Relaxed surfaces of La2Si2O7 (P-1)

Miller indices refer to the conventional cell with roughly a = 6.8 Å, b = 6.9 Å, c = 12.5 Å, alpha = 82.5°, beta = 88.0°, gamma = 89.0°. A slab's termination, or an adsorbate's site, needn't be the most stable one. Unless it was free, the lattice is the bulk crystal's, which may come from another functional.

A (100) slab (16 La, 56 O and 16 Si atoms), relaxed in r2SCAN:
88
Lattice="6.8751 0 0 1.5607 12.4196 0 0 0 29.1178" pbc="T T F"
O 1.812 2.579 7.26
O 3.896 0.768 8.084
Si 2.468 1.509 8.262
O 1.243 0.44 8.682
O 6.125 4.026 8.664
La 1.66 4.471 8.676
O 3.848 5.599 8.824
O 1.177 7.016 9.045
La 5.765 1.587 9.142
O 3.471 10.274 9.146
O 5.7 8.486 9.152
La 3.357 7.973 9.463
O 2.667 2.469 9.581
Si 5.103 4.9 9.582
Si 2.698 11.568 9.738
Si 6.774 7.528 9.91
O 7.962 11.458 9.902
O 5.92 6.15 10.364
La 5.787 10.599 10.488
O 4.664 3.914 10.796
O 1.528 4.473 11.112
O 3.559 11.915 11.104
O 4.635 0.804 11.182
O 7.236 8.422 11.202
O 6.99 1.933 11.39
O 4.093 8.972 11.628
O 2.952 6.675 11.75
La 2.619 2.214 11.822
Si 5.797 1.273 12.236
Si 2.137 5.34 12.306
Si 3.825 7.758 12.673
La 5.651 4.638 12.775
O 5.838 10.647 13.086
O 7.904 12.373 13.08
O 3.11 4.435 13.241
O 5.131 6.992 13.198
O 5.092 2.285 13.303
O 0.929 5.843 13.283
La 3.332 10.949 13.358
La 7.149 8.195 13.607
O 2.424 0.767 13.832
O 2.912 8.378 13.851
Si 6.95 11.389 14.02
O 8.017 10.264 14.492
O 0.818 2.719 14.626
Si 1.885 1.594 15.098
O 5.923 4.604 15.267
O 6.411 12.216 15.286
La 1.686 4.787 15.511
La 5.503 2.033 15.76
O 1.031 7.139 15.835
O 3.743 10.697 15.815
O 3.704 5.99 15.92
O 5.725 8.547 15.877
O 0.931 0.61 16.038
O 2.997 2.335 16.032
La 3.184 8.344 16.343
Si 5.01 5.225 16.445
Si 6.698 7.642 16.812
Si 3.038 11.709 16.881
La 6.216 10.768 17.295
O 5.883 6.307 17.368
O 4.742 4.01 17.49
O 1.845 11.049 17.728
O 1.599 4.56 17.915
O 4.2 12.178 17.936
O 5.276 1.067 18.013
O 7.307 8.51 18.006
O 4.171 9.068 18.322
La 3.048 2.384 18.63
O 2.915 6.832 18.754
O 0.873 1.524 19.215
Si 2.061 5.455 19.208
Si 6.137 1.414 19.38
Si 3.732 8.082 19.535
O 6.168 10.513 19.537
La 5.478 5.009 19.655
O 5.364 2.708 19.972
O 3.135 4.496 19.965
La 3.07 11.395 19.975
O 0.783 5.966 20.072
O 4.987 7.383 20.294
O 6.031 0.123 20.436
La 7.175 8.511 20.442
O 2.71 8.956 20.453
Si 6.367 11.473 20.855
O 4.939 12.214 21.033
O 7.023 10.404 21.858

A (100) slab (16 La, 56 O and 16 Si atoms), relaxed in r2SCAN with the first 44 atoms held:
88
Lattice="6.8751 0 0 1.5607 12.4196 0 0 0 30.9032" pbc="T T F"
O 3.864 12.007 12.069
O 7.113 8.321 12.168
O 7.124 2.06 12.458
La 2.681 2.137 12.595
O 4.106 9.002 12.565
O 2.911 6.716 12.674
Si 5.89 1.317 13.151
Si 2.133 5.333 13.157
Si 3.83 7.767 13.589
La 5.631 4.601 13.664
O 5.87 10.657 14.045
O 6.357 0.029 14.085
O 5.038 2.301 14.147
O 3.118 4.42 14.071
O 0.908 5.797 14.137
O 5.125 6.98 14.112
La 3.329 10.947 14.242
O 2.42 0.818 14.637
La 7.141 8.198 14.56
O 2.928 8.374 14.788
Si 6.982 11.398 14.975
O 8.068 10.264 15.374
O 0.767 2.719 15.529
Si 1.853 1.584 15.928
O 5.907 4.608 16.116
La 1.694 4.784 16.343
O 6.415 12.164 16.267
La 5.506 2.035 16.661
O 0.917 0.534 16.818
O 3.71 6.003 16.791
O 1.052 7.185 16.766
O 5.717 8.562 16.833
O 3.797 10.681 16.757
O 2.965 2.325 16.858
La 3.204 8.382 17.239
Si 5.005 5.215 17.314
Si 6.702 7.65 17.746
Si 2.945 11.665 17.752
O 5.924 6.266 18.229
O 4.729 3.98 18.338
La 6.154 10.845 18.309
O 1.711 10.922 18.446
O 1.722 4.661 18.736
O 4.971 0.975 18.834
O 1.539 2.536 8.228
O 3.823 0.807 8.748
Si 2.405 1.508 9.11
O 6.073 4.124 9.431
La 1.644 4.521 9.551
O 1.25 0.471 9.762
O 3.813 5.665 9.752
La 5.549 1.798 9.933
O 1.186 7.036 9.97
O 5.696 8.437 10.052
O 3.759 10.37 10.095
O 2.915 2.515 10.317
Si 5.083 4.932 10.441
La 3.357 8.074 10.384
Si 6.753 7.482 10.824
Si 2.902 11.57 10.774
O 8.264 11.14 11.132
O 5.929 6.101 11.27
La 5.953 10.544 11.478
O 4.744 3.841 11.598
O 1.599 4.491 11.908
O 4.844 0.807 11.988
O 3.991 12.175 18.916
O 7.236 8.491 18.995
O 4.091 9.142 19.305
La 2.882 2.438 19.425
O 2.906 6.881 19.633
O 0.571 1.842 19.771
Si 5.933 1.412 20.129
Si 2.082 5.5 20.079
La 5.478 4.908 20.52
Si 3.752 8.05 20.462
O 5.92 10.467 20.586
O 5.076 2.612 20.808
O 3.139 4.545 20.851
O 0.774 5.946 20.933
La 3.286 11.185 20.97
O 6.024 0.092 21.141
O 5.022 7.317 21.151
La 7.191 8.461 21.353
O 2.762 8.858 21.472
Si 6.43 11.474 21.793
O 5.012 12.175 22.155
O 7.296 10.446 22.675

A (001) slab (8 La, 28 O and 8 Si atoms), relaxed in r2SCAN with the first 17 atoms held:
44
Lattice="6.8205 0 0 0.1341 6.8738 0 0 0 26.8713" pbc="T T F"
Si 1.488 0.414 11.353
Si 4.326 3.197 11.543
La 5.143 6.834 11.974
O 0.84 1.661 12.115
La 1.026 4.09 12.188
O 5.298 4.29 12.259
O 2.628 6.416 12.309
O 3.938 2.119 12.688
O 6.857 6.024 13.872
O 2.573 4.496 14.43
O 0.394 3.009 14.542
La 2.086 0.143 14.621
O 4.542 0.371 14.561
La 4.826 3.028 14.731
Si 5.873 6.319 15.135
Si 1.666 3.529 15.367
O 2.634 2.285 15.804
O 3.439 1.109 7.771
O 5.21 3.725 8.169
O 2.299 5.63 8.328
O 6.641 1.332 8.41
La 2.849 3.176 8.615
La 6.657 5.889 8.556
Si 3.263 6.839 8.847
Si 6.115 2.696 9.054
O 0.531 3.636 9.591
O 4.588 6.283 9.642
O 2.325 0.87 10.025
O 5.125 2.316 10.384
O 3.02 3.826 10.87
O 0.431 6.236 10.898
O 5.311 5.029 15.893
O 6.652 0.329 16.216
O 1.228 4.314 16.733
O 5.278 2.448 17.129
O 2.719 6.452 17.082
Si 6.228 1.192 17.614
Si 2.162 5.139 17.88
La 3.024 1.661 18.11
La 5.809 4.74 18.161
O 0.718 1.76 18.331
O 5.188 0.246 18.44
O 3.364 4.156 18.383
O 1.031 5.428 18.978

A (010) slab (16 La, 56 O and 16 Si atoms), relaxed in r2SCAN:
88
Lattice="6.8205 0 0 -0.372 12.5117 0 0 0 29.2086" pbc="T T F"
O 2.207 6.943 7.928
O 3.279 9.982 7.925
O 0.108 1.748 8.218
O 4.64 12.217 8.376
La 4.088 8.038 8.594
O -0.237 8.123 8.655
Si 1.066 7.219 9.012
Si 3.67 11.062 9.041
Si 5.871 0.908 9.078
La 2.057 1.524 9.609
O 2.744 3.93 9.609
O 0.586 5.704 9.616
O 2.296 11.7 9.657
O 4.741 1.848 9.821
La 5.118 4.163 9.903
O 0.014 0.227 10.238
O 1.793 8.054 10.249
La 0.357 10.193 10.202
O 4.566 10.217 10.164
Si 1.509 4.584 10.436
O 4.615 6.488 10.445
O 0.453 3.357 10.701
O 2.027 5.242 11.821
Si 5.107 7.096 11.846
O 6.09 8.394 11.768
O 1.984 1.472 12.175
O 4.772 3.612 12.241
O 1.827 9.908 12.308
La 6.273 1.367 12.362
O 3.868 12.508 12.436
O 6.47 11.289 12.472
O 6.057 5.933 12.589
La 1.47 7.46 12.62
La 4.329 10.156 12.707
O 3.909 7.527 12.842
Si 2.96 0.629 13.169
Si 5.665 4.485 13.297
Si 0.859 10.695 13.381
O 0.128 3.649 13.746
La 2.49 3.769 13.692
O 1.762 11.944 13.979
O 3.357 1.623 14.383
O 0.304 9.723 14.511
O 4.678 4.773 14.561
O 2.039 6.032 14.647
O 6.413 1.081 14.698
O 3.36 9.181 14.825
O 4.583 11.372 15.229
La 4.227 7.036 15.517
O 6.589 7.156 15.462
Si 5.858 0.11 15.828
Si 1.052 6.32 15.912
Si 3.757 10.175 16.04
O 2.808 3.277 16.366
La 2.388 0.648 16.502
La 5.246 3.345 16.588
O 0.659 4.872 16.62
O -0.125 12.027 16.736
La 0.444 9.437 16.846
O 2.477 10.808 16.773
O 4.89 0.897 16.9
O 1.945 7.192 16.968
O 4.733 9.332 17.034
O 0.626 2.411 17.44
Si 1.61 3.709 17.363
O 4.69 5.563 17.388
O 6.263 7.447 18.507
O 2.102 4.317 18.764
Si 5.207 6.221 18.772
O 2.151 0.587 19.044
La 6.36 0.612 19.006
O 4.924 2.75 18.959
O -0.118 10.577 18.971
La 1.599 6.641 19.306
O 1.976 8.956 19.388
O 6.131 5.101 19.592
O 3.973 6.875 19.599
La 4.66 9.28 19.599
O 4.048 11.616 19.552
Si 0.846 9.896 20.131
Si 5.651 3.585 20.196
Si 2.675 12.255 20.168
O 0.133 2.681 20.553
La 2.629 2.766 20.615
O 1.705 11.099 20.832
O -0.212 9.057 20.991
O 3.437 0.822 21.284
O 4.509 3.861 21.281
